Relaxed point defects in Sr2CuAl7 (P-4m2)

Each is one defect in a periodic cell, named by the atoms that it adds and removes. Nearby atoms may have rearranged, and its site needn't be the most stable one. Unless it was free, the lattice is the bulk crystal's, which may come from another functional.

One Cu vacancy (Al35Cu4Sr10), relaxed in r2SCAN:
49
Lattice="-4.3376 -8.6752 0 -8.6752 4.3376 0 0 8.6752 -11.3414" pbc="T T T"
Al -2.128 5.684 -11.05
Al -10.884 7.14 -11.066
Al -10.671 4.526 -10.047
Al -2.333 8.303 -10.044
Al -6.49 4.22 -9.899
Al -6.513 8.604 -9.916
Sr -8.674 2.081 -8.568
Sr -8.642 10.781 -8.557
Sr -4.357 2.069 -8.545
Sr -4.374 6.354 -8.537
Sr -8.648 6.499 -8.54
Al -6.528 -0.146 -7.287
Al -10.812 4.301 -7.297
Al -6.518 4.233 -7.227
Al -2.159 4.282 -7.249
Al -6.497 8.607 -7.238
Al -8.66 -0.11 -5.651
Al -4.331 -0.109 -5.706
Al -6.532 2.04 -5.686
Al -10.85 2.127 -5.685
Al -2.145 2.113 -5.66
Al -4.315 4.281 -5.652
Al -6.499 6.422 -5.668
Al -6.506 -2.266 -5.607
Al -8.693 4.268 -5.649
Al -0.014 4.298 -5.641
Al -8.689 2.074 -4.074
Al -4.349 2.072 -4.14
Al -8.651 6.449 -4.064
Al -8.711 -2.255 -4.017
Al -4.299 -2.213 -4.024
Sr -6.516 -4.386 -2.8
Sr -10.849 -0.072 -2.838
Sr -2.12 -0.041 -2.767
Sr -6.542 4.227 -2.768
Sr -6.5 -0.115 -2.738
Al -4.34 2.099 -1.522
Al -4.285 -6.459 -1.378
Al -8.734 1.974 -1.378
Al -8.809 -2.33 -1.278
Al -4.197 -2.141 -1.257
Al -6.579 -6.647 0.001
Cu -8.545 -4.559 -0.033
Cu -4.347 -4.358 -0.012
Al -6.509 -2.281 0
Cu -8.671 -0.127 -0.019
Cu -4.437 0.099 -0.017
Al -6.443 2.131 0.001
Al -8.675 4.266 -0.018

One Sr vacancy (Al35Cu5Sr9), relaxed in r2SCAN:
49
Lattice="-4.3376 -8.6752 0 -8.6752 4.3376 0 0 8.6752 -11.3414" pbc="T T T"
Al -6.475 2.146 -11.308
Cu -8.68 4.379 -11.253
Al -6.484 6.401 -11.273
Al -10.828 6.508 -11.317
Al -2.174 6.481 -11.257
Cu -8.784 8.692 -11.283
Cu -4.239 8.658 -11.277
Al -6.553 10.935 -11.267
Al -6.508 8.668 -9.94
Al -6.385 0.029 -9.845
Al -6.392 4.248 -9.818
Al -2.307 4.273 -9.833
Al -10.962 4.421 -9.817
Sr -8.681 2.191 -8.552
Sr -8.669 6.482 -8.536
Sr -4.317 6.545 -8.51
Sr -0.023 6.459 -8.507
Al -6.424 0.064 -7.222
Al -6.435 4.274 -7.205
Al -2.247 4.271 -7.21
Al -10.916 4.398 -7.206
Al -6.501 8.674 -7.231
Al -6.506 -2.164 -5.65
Al -8.673 4.332 -5.655
Al -4.356 -4.334 -5.646
Al -8.644 0 -5.649
Al -4.341 0.026 -5.578
Al -10.845 2.184 -5.645
Al -6.485 2.164 -5.588
Al -2.199 2.167 -5.586
Al -4.336 4.322 -5.573
Al -6.498 6.491 -5.642
Al -8.673 6.506 -4.052
Al -8.66 -2.158 -4.03
Al -4.341 -2.161 -4.039
Al -8.677 2.165 -4.043
Al -4.344 2.172 -3.967
Sr -6.502 -4.337 -2.715
Sr -10.844 -0.006 -2.736
Sr -6.502 0.006 -2.675
Sr -2.166 0.009 -2.711
Sr -6.509 4.34 -2.718
Al -4.32 -6.496 -1.399
Al -8.654 -2.149 -1.371
Al -4.324 -2.148 -1.387
Al -8.702 2.149 -1.389
Al -4.348 2.182 -1.32
Cu -4.364 -4.293 -0.01
Cu -8.654 4.31 -0.014

One Al vacancy (Al34Cu5Sr10), relaxed in r2SCAN:
49
Lattice="-4.3376 -8.6752 0 -8.6752 4.3376 0 0 8.6752 -11.3414" pbc="T T T"
Cu -8.525 4.27 -11.335
Al -2.114 6.401 -11.321
Al -6.586 10.943 -11.32
Al -2.183 3.755 -10.501
Al -10.825 4.89 -10.455
Al -2.203 8.645 -9.945
Al -6.473 8.694 -9.95
Al -6.502 4.339 -9.835
Sr -8.694 2.205 -8.594
Sr -4.311 6.464 -8.584
Sr -8.678 10.839 -8.577
Sr -4.391 2.154 -8.531
Sr -8.626 6.537 -8.522
Al -6.524 -0.036 -7.254
Al -2.169 4.274 -7.286
Al -10.833 4.43 -7.345
Al -6.491 8.699 -7.259
Al -6.5 4.34 -7.196
Al -8.681 -0.057 -5.654
Al -4.31 0.013 -5.703
Al -6.485 2.134 -5.672
Al -10.865 2.233 -5.718
Al -0.012 4.304 -5.653
Al -8.711 4.409 -5.664
Al -6.506 6.531 -5.657
Al -6.563 -2.214 -5.648
Al -2.119 2.171 -5.603
Al -4.299 4.35 -5.63
Al -8.685 2.177 -4.155
Al -4.354 -2.152 -4.109
Al -4.327 2.147 -4.068
Al -8.738 -2.179 -3.966
Al -8.606 6.513 -3.954
Sr -10.855 0.054 -2.814
Sr -6.49 4.285 -2.807
Sr -6.508 -4.337 -2.75
Sr -6.544 -0.025 -2.732
Sr -2.141 0.026 -2.746
Al -8.686 2.176 -1.518
Al -4.328 -2.127 -1.419
Al -4.352 2.123 -1.388
Al -3.924 -6.522 -0.986
Al -9.083 -2.15 -0.986
Al -6.469 -6.46 -0.003
Cu -4.481 -4.26 -0.004
Al -6.535 -2.221 -0.008
Cu -4.334 -0.015 -0.002
Cu -8.628 0.168 -0.018
Cu -8.723 4.18 -0.007

One interstitial H atom (Al28Cu4HSr8), relaxed in r2SCAN with the lattice free:
41
Lattice="8.6842 0 -0.0001 4.3421 -4.3237 -11.2751 -17.3684 17.3856 22.5144" pbc="T T T"
Sr 4.366 -2.229 -8.512
Sr 8.709 -2.214 -8.515
Al 4.366 -0.027 -5.599
Al 8.709 -0.013 -5.629
Sr 2.219 -0.016 -2.712
Sr 6.514 -0.016 -2.712
H 4.367 -0.413 -1.484
Al 0.024 2.187 -1.395
Al 4.366 2.374 -1.401
Cu 0.024 0.01 -0.004
Cu 4.367 0.217 0.046
Al 2.202 2.073 0.017
Al 6.531 2.073 0.017
Al -2.134 4.25 1.437
Al 2.182 4.25 1.437
Sr -4.318 6.476 2.732
Sr 0.024 6.476 2.764
Al -2.139 4.292 4.079
Al 2.187 4.292 4.079
Al -2.149 6.49 5.634
Al 2.198 6.49 5.634
Al -4.318 8.668 5.627
Al 0.024 8.665 5.611
Al -4.318 6.49 7.223
Al 0.024 6.508 7.221
Sr -6.467 8.686 8.506
Sr -2.169 8.686 8.506
Al -4.318 10.909 9.813
Al -8.66 10.825 9.871
Cu -8.66 8.764 11.336
Cu -4.318 8.777 11.269
Al -6.431 10.709 11.285
Al -2.205 10.709 11.285
Al -10.845 12.942 12.645
Al -6.475 12.942 12.645
Al -10.82 12.98 15.306
Al -6.5 12.98 15.306
Al -10.832 15.17 16.882
Al -6.487 15.17 16.882
Al -13.002 15.157 18.466
Al -8.66 15.2 18.454

One interstitial C atom (Al56CCu8Sr16), relaxed in r2SCAN with the lattice free:
81
Lattice="8.7314 -8.7315 0.0366 8.803 0.1188 -11.0404 17.7966 17.8911 -22.1177" pbc="T T T"
Sr 30.941 11.434 -30.463
Sr 26.586 15.795 -30.481
Al 28.886 7.238 -27.626
Al 26.615 9.261 -27.625
Al 30.903 9.255 -27.641
Al 24.592 11.532 -27.624
Al 22.409 13.786 -27.644
Al 26.645 11.368 -25.978
Al 22.269 15.833 -26.039
Sr 28.721 4.736 -25.045
Sr 24.319 9.137 -24.925
Al 22.12 11.347 -23.823
Al 26.533 6.914 -23.719
Al 26.495 2.569 -23.296
Al 22.141 6.942 -23.296
Cu 22.147 9.371 -22.199
Al 20.147 11.347 -22.188
Al 24.089 11.313 -22.186
Cu 22.12 13.307 -22.193
Cu 17.807 13.67 -22.175
Al 19.808 15.637 -22.175
Al 24.517 6.949 -22.142
Cu 26.506 8.903 -22.144
Al 24.245 4.683 -20.854
Al 19.86 9.043 -20.936
Al 24.323 9.143 -20.79
Al 19.964 13.489 -20.762
Al 24.197 0.328 -20.454
Al 19.898 4.647 -20.387
Sr 22.125 6.954 -19.467
Sr 17.744 11.282 -19.495
Sr 17.688 6.846 -19.285
Sr 22.019 2.517 -19.128
Al 19.919 9.172 -18.232
Al 15.653 13.528 -18.208
Al 15.457 9.071 -17.902
Al 19.836 4.695 -17.732
Al 19.601 2.2 -16.566
C 20.97 3.568 -16.566
Al 17.419 4.442 -16.584
Al 15.391 6.721 -16.585
Al 21.843 0.018 -16.549
Al 13.365 11.166 -15.437
Al 17.741 6.787 -15.267
Al 17.641 -2.023 -14.992
Al 13.242 2.366 -15.034
Al 17.559 2.334 -14.95
Al 13.274 6.694 -14.948
Sr 15.425 0.191 -13.729
Sr 11.063 4.546 -13.747
Sr 15.456 4.576 -13.685
Sr 11.087 8.918 -13.693
Al 13.237 2.372 -12.407
Al 13.163 -2.078 -12.279
Al 17.623 -2.001 -12.343
Al 17.522 -6.463 -12.197
Al 15.429 -1.806 -10.991
Cu 13.418 0.215 -10.995
Cu 17.382 0.183 -10.989
Al 15.385 2.216 -10.994
Al 11.095 2.555 -10.981
Cu 13.055 4.528 -10.977
Cu 9.119 4.555 -10.971
Al 11.061 6.497 -10.983
Al 15.421 -4.182 -9.836
Al 11.049 0.171 -9.837
Sr 13.174 -2.064 -8.408
Sr 8.785 2.299 -8.436
Al 6.561 4.486 -7.181
Al 10.964 -4.278 -7.058
Al 10.933 0.039 -7.143
Al 6.575 0.121 -7.101
Al 6.603 2.309 -5.551
Al 10.984 -6.465 -5.508
Al 8.812 -4.342 -5.492
Al 13.149 -4.3 -5.508
Al 6.662 -2.055 -5.526
Al 11.026 -2.114 -5.501
Al 8.749 0.032 -5.526
Sr 6.631 -4.317 -2.625
Sr 2.227 0.034 -2.634

One interstitial Li atom (Al56Cu8LiSr16), relaxed in r2SCAN with the lattice free:
81
Lattice="-8.7046 -8.6857 0 0 8.6857 -11.375 17.4092 17.3715 -22.7499" pbc="T T T"
Al 15.237 21.706 -30.087
Al 10.914 17.336 -29.978
Al 4.399 13.035 -28.439
Al 6.519 15.147 -28.433
Al 8.71 17.266 -28.401
Al 10.978 19.533 -28.399
Al 13.096 19.533 -26.859
Al 8.71 15.153 -26.849
Sr 6.527 13.03 -25.543
Sr 10.892 13.03 -25.543
Sr 10.888 17.352 -25.533
Sr 15.232 17.35 -25.543
Al 8.71 10.847 -24.292
Al 4.26 10.847 -24.234
Al 8.71 15.272 -24.206
Al 13.062 15.19 -24.107
Al 6.371 10.847 -22.862
Cu 8.71 13.195 -22.782
Cu 4.547 8.741 -22.75
Cu 4.547 12.954 -22.75
Cu 12.872 12.954 -22.75
Al 6.58 15.032 -22.74
Al 10.839 15.032 -22.74
Al 15.284 15.348 -22.74
Li 8.71 10.847 -21.894
Al 2.218 8.625 -21.419
Al 6.661 8.797 -21.255
Al 6.661 12.898 -21.255
Al 10.758 12.898 -21.255
Sr 4.355 10.847 -19.986
Sr 8.71 15.192 -19.976
Sr 13.062 15.19 -20.047
Sr 8.71 10.847 -19.314
Al 2.182 8.674 -18.712
Al 6.505 8.65 -18.603
Al 6.505 13.045 -18.603
Al 10.914 13.045 -18.603
Al 2.195 6.548 -17.058
Al 0.005 8.678 -17.11
Al 4.315 8.66 -17.064
Al 2.177 10.847 -17.11
Al 0.005 4.429 -17.026
Al 6.441 10.847 -17.025
Al 8.71 10.847 -15.555
Al 0.005 6.542 -15.474
Al 4.323 10.847 -15.484
Al 4.357 6.505 -15.44
Sr -2.173 4.343 -14.158
Sr 2.183 4.343 -14.158
Sr 2.188 8.665 -14.168
Sr 6.531 8.666 -14.158
Al -4.251 2.162 -12.859
Al 0.005 2.162 -12.913
Al 0.005 6.423 -12.831
Al 4.357 6.505 -12.732
Al -6.361 2.162 -11.487
Cu -4.537 0.055 -11.375
Cu 0.005 0.088 -11.424
Al -2.094 2.162 -11.392
Al 2.104 2.162 -11.392
Cu 0.005 4.235 -11.424
Al 2.135 6.663 -11.365
Cu 0.005 8.5 -11.407
Al -2.208 -0.061 -10.044
Al -2.208 4.384 -10.044
Al 2.218 4.384 -10.044
Al -6.651 0.111 -9.88
Sr 0.005 2.162 -8.656
Sr 4.357 6.505 -8.672
Sr -4.345 2.162 -8.611
Sr 0.005 6.503 -8.601
Al -2.172 -0.012 -7.337
Al 2.182 4.335 -7.337
Al -4.389 -4.336 -5.689
Al -6.51 -2.224 -5.683
Al -2.185 -2.138 -5.683
Al -4.305 -0.026 -5.689
Al -2.167 2.162 -5.735
Al 0.005 4.331 -5.735
Al 0.005 2.162 -4.157
Al -4.347 -2.181 -4.065

One interstitial N atom (Al56Cu8NSr16), relaxed in r2SCAN with the lattice free:
81
Lattice="-8.6624 -8.6625 0 8.6624 0 -11.438 17.3248 -17.3249 -22.876" pbc="T T T"
Sr 17.34 -23.824 -31.594
Sr 21.672 -19.493 -31.566
Al 15.094 -23.824 -28.706
Al 17.34 -21.572 -28.701
Al 13.017 -23.824 -27.049
Al 13.009 -19.493 -26.964
Al 17.34 -19.503 -27.028
Al 17.34 -15.162 -26.977
Sr 10.847 -21.652 -25.691
Sr 15.172 -17.334 -25.691
Al 13.009 -19.493 -24.298
Al 17.34 -15.162 -24.294
Al 10.801 -19.454 -22.898
Cu 12.967 -17.261 -22.89
Al 15.126 -15.162 -22.894
Cu 12.967 -13.063 -22.89
Cu 17.34 -12.969 -22.896
Al 11.139 -15.162 -22.755
Cu 8.678 -17.612 -22.735
Al 10.848 -21.644 -21.483
Al 15.171 -17.342 -21.483
Al 15.171 -12.981 -21.483
Al 10.84 -17.332 -21.405
Al 10.84 -12.992 -21.405
Al 15.178 -8.67 -21.405
Sr 8.678 -19.505 -20.068
Sr 8.678 -15.162 -20.126
Sr 13.009 -10.831 -20.128
Sr 13.024 -15.162 -20.04
Al 6.495 -21.641 -18.814
Al 6.511 -17.333 -18.749
Al 10.845 -17.333 -18.749
Al 10.845 -12.99 -18.749
Al 4.358 -21.632 -17.169
Al 6.493 -19.506 -17.165
Al 8.678 -17.311 -17.164
Al 6.535 -15.162 -17.169
Al 10.821 -15.162 -17.169
Al 8.678 -13.013 -17.164
Al 10.863 -10.817 -17.165
Al 12.998 -8.692 -17.169
Al 4.339 -15.162 -15.612
Al 8.678 -10.82 -15.59
Al 4.347 -10.831 -15.526
Sr 6.509 -12.989 -14.253
Sr 6.666 -8.513 -14.198
Sr 10.69 -8.513 -14.198
Sr 10.69 -4.486 -14.198
N 8.678 -6.499 -14.1
Al 4.383 -15.162 -12.985
Al 8.678 -10.885 -12.94
Al 4.347 -10.831 -12.86
Al 8.678 -6.499 -12.308
Al 2.138 -10.87 -11.46
Al 6.555 -10.792 -11.46
Cu 4.389 -8.599 -11.452
Al 2.23 -6.499 -11.456
Cu 4.389 -4.4 -11.452
Al 6.555 -2.207 -11.46
Cu 8.678 -0.03 -11.458
Cu 0.016 -12.712 -11.297
Al 6.217 -6.499 -11.317
Al 2.185 -8.68 -10.045
Al 6.516 -4.329 -9.967
Sr 0.016 -10.819 -8.63
Sr 4.332 -6.499 -8.602
Al -2.167 -8.683 -7.376
Al 2.198 -8.683 -7.376
Al 2.198 -4.316 -7.376
Al -2.151 -12.99 -7.311
Al 0.016 -8.752 -5.825
Al 2.262 -6.499 -5.83
Al -2.17 -10.817 -5.727
Al -4.304 -8.692 -5.731
Al 4.335 -4.307 -5.731
Al 2.201 -2.181 -5.727
Al 0.016 -6.499 -4.446
Sr -6.478 -8.672 -2.815
Sr -1.996 -4.486 -2.76
Al -4.352 -6.499 -1.547
Al 0.016 -2.114 -1.502

One interstitial O atom (Al56Cu8OSr16), relaxed in r2SCAN with the lattice free:
81
Lattice="-8.6684 -8.6798 0 8.6684 0 -11.4024 17.3367 -17.3597 -22.8048" pbc="T T T"
Sr 17.429 -23.798 -31.455
O 19.503 -21.715 -31.508
Sr 21.578 -19.631 -31.455
Al 17.242 -21.715 -28.426
Al 19.503 -19.452 -28.431
Al 13.006 -23.885 -26.933
Al 13.006 -19.544 -26.933
Al 17.321 -19.527 -26.876
Al 17.332 -15.206 -26.933
Sr 10.835 -21.715 -25.596
Sr 15.169 -17.375 -25.559
Al 13 -19.559 -24.276
Al 17.338 -15.19 -24.276
Al 13.015 -15.214 -24.214
Al 10.835 -19.303 -22.894
Cu 17.115 -13.035 -22.912
Cu 8.727 -17.415 -22.807
Cu 12.943 -17.415 -22.807
Al 10.835 -15.239 -22.806
Al 15.203 -15.164 -22.802
Cu 13.037 -13.035 -22.805
Al 15.203 -10.906 -22.802
Al 10.835 -21.715 -21.888
Al 15.169 -17.375 -21.406
Al 10.835 -17.334 -21.292
Al 15.149 -13.035 -21.326
Sr 8.761 -19.631 -20.052
Sr 8.66 -15.202 -20.021
Sr 13.01 -15.202 -20.021
Sr 13.01 -10.868 -20.021
Al 6.503 -21.715 -18.684
Al 6.501 -17.375 -18.737
Al 10.835 -17.366 -18.67
Al 10.835 -13.035 -18.733
Al 6.512 -19.528 -17.11
Al 4.355 -17.368 -17.106
Al 8.646 -17.381 -17.106
Al 6.49 -15.222 -17.11
Al 10.835 -15.181 -17.112
Al 8.686 -13.035 -17.111
Al 12.984 -13.035 -17.111
Al 10.835 -10.889 -17.112
Al 4.428 -13.035 -17.023
Al 10.835 -6.617 -17.029
Al 4.349 -15.223 -15.474
Al 8.664 -10.864 -15.53
Al 4.349 -10.847 -15.474
Al 8.653 -6.543 -15.474
Sr 2.167 -17.367 -14.224
Sr 6.491 -13.035 -14.207
Sr 6.501 -8.695 -14.157
Sr 2.167 -13.035 -14.144
Al 8.67 -10.879 -12.874
Al 4.347 -10.856 -12.812
Al 8.655 -6.534 -12.812
Al 8.655 -2.176 -12.812
Al 2.167 -6.767 -11.491
Cu 4.555 -4.355 -11.51
Al 2.167 -10.83 -11.403
Cu 0.059 -8.655 -11.404
Cu 4.274 -8.655 -11.404
Al 6.467 -6.484 -11.399
Cu 8.633 -4.355 -11.402
Al 6.467 -2.226 -11.399
Al 2.167 -13.035 -10
Al 6.501 -8.695 -10.004
Al 2.167 -8.735 -9.889
Al 6.521 -4.355 -9.924
Sr 4.241 -6.439 -8.65
Sr -0.008 -10.868 -8.618
Al -2.17 -13.035 -7.281
Al -2.168 -8.695 -7.334
Al 2.167 -8.703 -7.268
Al 2.167 -4.355 -6.95
Al -2.179 -10.848 -5.707
Al -4.313 -8.702 -5.704
Al -0.022 -8.688 -5.704
Al -2.156 -6.542 -5.707
Sr -6.502 -8.703 -2.822
Sr -2.157 -4.355 -2.805
Al -4.336 -6.511 -1.471

One interstitial B atom (Al56BCu8Sr16), relaxed in r2SCAN with the lattice free:
81
Lattice="-8.6143 -8.8395 0.06 8.6142 0.0774 -11.2733 17.228 -17.5247 -22.4262" pbc="T T T"
Al 23.658 -17.615 -32.241
Sr 21.497 -19.728 -30.94
Al 15.051 -24.1 -28.029
Al 12.95 -21.944 -28.044
Al 17.237 -17.525 -28.046
Al 17.237 -15.293 -26.567
Al 12.916 -19.747 -26.481
Al 17.236 -19.74 -26.498
Al 12.888 -24.094 -26.397
Sr 15.053 -17.563 -25.218
Sr 10.674 -21.913 -25.004
Al 17.236 -15.57 -23.989
Al 12.925 -19.687 -23.836
Al 13.031 -15.249 -23.755
Al 15.079 -10.869 -22.457
Cu 12.899 -21.807 -22.398
Cu 8.622 -21.116 -22.401
Al 10.779 -19.708 -22.397
Cu 12.873 -17.504 -22.423
Al 15.283 -15.583 -22.367
Al 10.78 -15.402 -22.43
B 8.622 -23.064 -22.216
Al 15.251 -13.225 -21.207
Al 10.608 -22.064 -21.147
Al 10.794 -13.185 -21.05
Al 10.75 -17.546 -20.974
Al 15.109 -8.706 -21.034
Sr 12.962 -15.347 -19.728
Sr 12.976 -10.966 -19.727
Sr 8.622 -19.708 -19.581
Sr 8.622 -15.329 -19.649
Al 6.516 -22.013 -18.397
Al 10.781 -13.141 -18.398
Al 6.454 -17.548 -18.338
Al 10.791 -17.548 -18.338
Al 10.808 -6.498 -16.876
Al 12.909 -4.342 -16.891
Al 6.459 -19.804 -16.813
Al 6.442 -15.327 -16.824
Al 10.802 -15.327 -16.824
Al 8.622 -13.125 -16.776
Al 6.474 -10.947 -16.834
Al 10.771 -10.947 -16.834
Al 8.622 -8.744 -16.836
Al 4.327 -17.573 -16.736
Al 4.329 -10.985 -15.268
Al 8.623 -6.519 -15.309
Al 4.356 -15.332 -15.184
Al 8.622 -10.898 -15.233
Sr 6.407 -8.664 -14.007
Sr 2.224 -17.504 -13.947
Sr 2.193 -13.171 -13.919
Sr 6.571 -13.151 -13.79
Al 8.622 -6.407 -12.664
Al 4.319 -10.924 -12.623
Al 8.622 -10.472 -12.639
Cu 0.008 -13.066 -11.19
Cu 4.347 -13.044 -11.185
Al 2.16 -11.092 -11.183
Cu 0.009 -8.862 -11.2
Cu 4.372 -8.742 -11.21
Al 1.961 -6.82 -11.154
Al 6.464 -6.639 -11.217
Al 6.471 -2.253 -11.243
Cu 0.008 -17.269 -11.124
Al 2.202 -8.93 -9.755
Al 6.452 -4.423 -9.837
Sr 4.283 -6.585 -8.515
Sr 0.008 -11.038 -8.413
Sr 0.008 -6.707 -8.376
Al 2.115 -4.411 -7.244
Al -2.15 -13.218 -7.124
Al -2.178 -8.829 -7.116
Al 2.195 -8.83 -7.116
Al 2.172 -2.202 -5.66
Al 0.008 -4.417 -5.601
Al -4.311 -8.811 -5.523
Sr -6.422 -8.878 -2.731
Sr -2.177 -4.409 -2.706
Al 0.008 -2.213 -1.432
Al -4.401 -6.564 -1.269

One interstitial S atom (Al56Cu8SSr16), relaxed in r2SCAN with the lattice free:
81
Lattice="-8.7066 -8.7029 0 0 8.7029 -11.4617 17.4132 17.4058 -22.9235" pbc="T T T"
Al 10.929 17.369 -30.337
Al 15.246 21.772 -30.238
Al 8.722 17.214 -28.815
Al 11.076 19.579 -28.821
Al 8.722 15.225 -27.082
Al 13.092 19.579 -27.126
Sr 6.548 13.06 -25.743
Sr 10.897 13.06 -25.743
Sr 15.255 17.395 -25.743
Sr 10.838 17.467 -25.721
Al 4.438 10.876 -24.52
Al 8.722 15.152 -24.434
Al 8.722 10.876 -24.346
Al 13.076 15.227 -24.317
Cu 4.298 8.795 -22.945
Al 6.491 10.876 -22.94
Cu 4.298 12.957 -22.945
Cu 8.722 13.065 -22.948
Al 6.606 15.294 -22.943
Al 10.839 15.294 -22.943
Al 2.624 10.876 -22.788
Cu 8.722 17.026 -22.732
Al 6.537 8.675 -21.548
Al 6.537 13.077 -21.548
Al 10.908 13.077 -21.548
Al 2.158 8.726 -21.444
Sr 8.722 10.876 -20.191
Sr 13.076 15.227 -20.209
Sr 4.385 10.876 -20.063
Sr 8.722 15.213 -20.113
Al 6.515 8.666 -18.875
Al 6.515 13.086 -18.875
Al 10.929 13.086 -18.875
Al 2.199 8.683 -18.776
Al 0.016 4.538 -17.353
Al 6.369 10.876 -17.36
Al 4.355 4.387 -17.212
Al -2.185 6.507 -17.203
Al 2.216 6.507 -17.203
Al 6.522 6.542 -17.203
Al 0.016 8.71 -17.191
Al 4.383 8.662 -17.212
Al 8.722 10.876 -16.287
Al 4.353 10.876 -15.665
Al 0.016 6.527 -15.62
Al 4.369 6.525 -15.56
Sr -2.1 4.285 -14.259
Sr 2.131 4.285 -14.259
Sr 2.19 8.692 -14.281
Sr 6.607 8.764 -14.259
S 0.016 2.173 -14.059
Al -4.406 2.173 -13.058
Al 0.016 6.6 -12.972
Al 4.369 6.525 -12.855
Al 0.016 2.173 -11.746
Cu -4.267 0.092 -11.483
Al -6.46 2.173 -11.479
Cu -4.267 4.254 -11.483
Al -2.101 6.458 -11.481
Al 2.132 6.458 -11.481
Cu 0.016 8.687 -11.486
Al -2.593 2.173 -11.326
Cu 0.016 4.726 -11.27
Al -6.506 -0.028 -10.086
Al -2.126 0.023 -9.983
Al -2.126 4.323 -9.983
Al 2.158 4.323 -9.983
Sr 0.016 6.539 -8.652
Sr 4.369 6.525 -8.747
Sr -4.354 2.173 -8.601
Sr 0.016 2.173 -8.505
Al -2.167 -0.02 -7.314
Al 2.199 4.366 -7.314
Al -4.323 -4.316 -5.751
Al -4.352 -0.04 -5.751
Al -6.49 -2.161 -5.742
Al -2.132 2.173 -5.741
Al 2.164 2.173 -5.741
Al 0.016 4.339 -5.729
Al -4.338 -2.178 -4.098
Al 0.016 2.173 -4.116

One interstitial F atom (Al56Cu8FSr16), relaxed in r2SCAN with the lattice free:
81
Lattice="-8.6907 -8.7533 -0.0165 8.6907 -0.0213 -11.3199 17.3815 -17.5493 -22.6729" pbc="T T T"
Al 23.918 -17.557 -32.572
Sr 21.725 -19.724 -31.254
Sr 17.383 -24.123 -31.23
Al 15.197 -24.105 -28.382
Al 17.383 -21.889 -28.423
Al 19.565 -19.747 -28.381
Al 21.721 -17.566 -28.351
Al 13.05 -21.936 -28.347
Al 13.041 -24.145 -26.791
Al 13.037 -19.747 -26.767
Al 17.383 -19.743 -26.808
Al 17.383 -15.388 -26.787
Sr 10.898 -21.974 -25.486
Sr 15.191 -21.927 -25.487
Sr 15.204 -17.573 -25.466
Al 13.04 -19.771 -24.094
Al 13.061 -15.408 -24.12
Al 17.383 -15.434 -24.146
Al 17.383 -11.378 -24.053
Al 10.842 -24.119 -22.694
Cu 8.692 -22.188 -22.658
Al 10.855 -19.69 -22.676
Al 15.235 -19.704 -22.691
Cu 13.072 -17.588 -22.697
Al 15.233 -15.365 -22.677
Cu 8.692 -18.189 -22.392
Al 10.89 -21.912 -21.315
Al 10.876 -17.462 -21.319
Al 15.185 -13.158 -21.298
Al 10.87 -13.086 -21.197
Sr 8.692 -15.336 -19.956
Sr 8.692 -19.77 -19.886
Sr 13.041 -15.349 -19.918
Sr 13.04 -10.949 -19.918
Al 6.493 -21.909 -18.651
Al 6.523 -17.53 -18.643
Al 10.861 -17.53 -18.643
Al 10.874 -13.152 -18.573
Al 6.51 -19.726 -17.061
Al 8.692 -17.531 -17.052
Al 6.516 -15.367 -17.041
Al 10.868 -15.367 -17.041
Al 8.692 -13.164 -17.013
Al 6.521 -10.97 -16.999
Al 10.863 -10.97 -16.999
Al 13.045 -8.791 -17.015
Al 8.692 -8.775 -16.948
Al 4.343 -15.37 -15.454
Al 8.692 -6.475 -15.486
Al 4.347 -10.973 -15.43
Al 8.692 -11.014 -15.402
Sr 2.193 -13.152 -14.15
Sr 2.148 -17.548 -14.099
Sr 6.486 -13.2 -14.15
Sr 6.546 -8.795 -14.083
F 8.692 -8.246 -13.012
Al 4.344 -10.996 -12.757
Al 8.692 -6.417 -12.757
Cu 4.26 -13.244 -11.373
Al 2.149 -10.93 -11.355
Cu 4.312 -8.814 -11.36
Cu 4.434 -4.491 -11.356
Al 2.254 -15.157 -11.344
Cu 0.001 -13.05 -11.287
Al 6.529 -10.916 -11.34
Al 6.44 -6.404 -11.327
Cu 8.692 -0.089 -11.335
Al 6.508 -8.687 -9.983
Al 2.157 -8.761 -9.916
Al 6.514 -4.312 -9.86
Sr 4.343 -6.574 -8.581
Sr 0.001 -10.939 -8.541
Al -2.18 -13.131 -7.253
Al -2.162 -8.762 -7.251
Al 2.165 -8.762 -7.251
Al 2.201 -4.381 -7.298
Al 2.187 -6.556 -5.709
Al 4.334 -4.386 -5.674
Sr -6.51 -8.777 -2.81
Al -4.368 -6.612 -1.463
Al 0.001 -2.208 -1.481
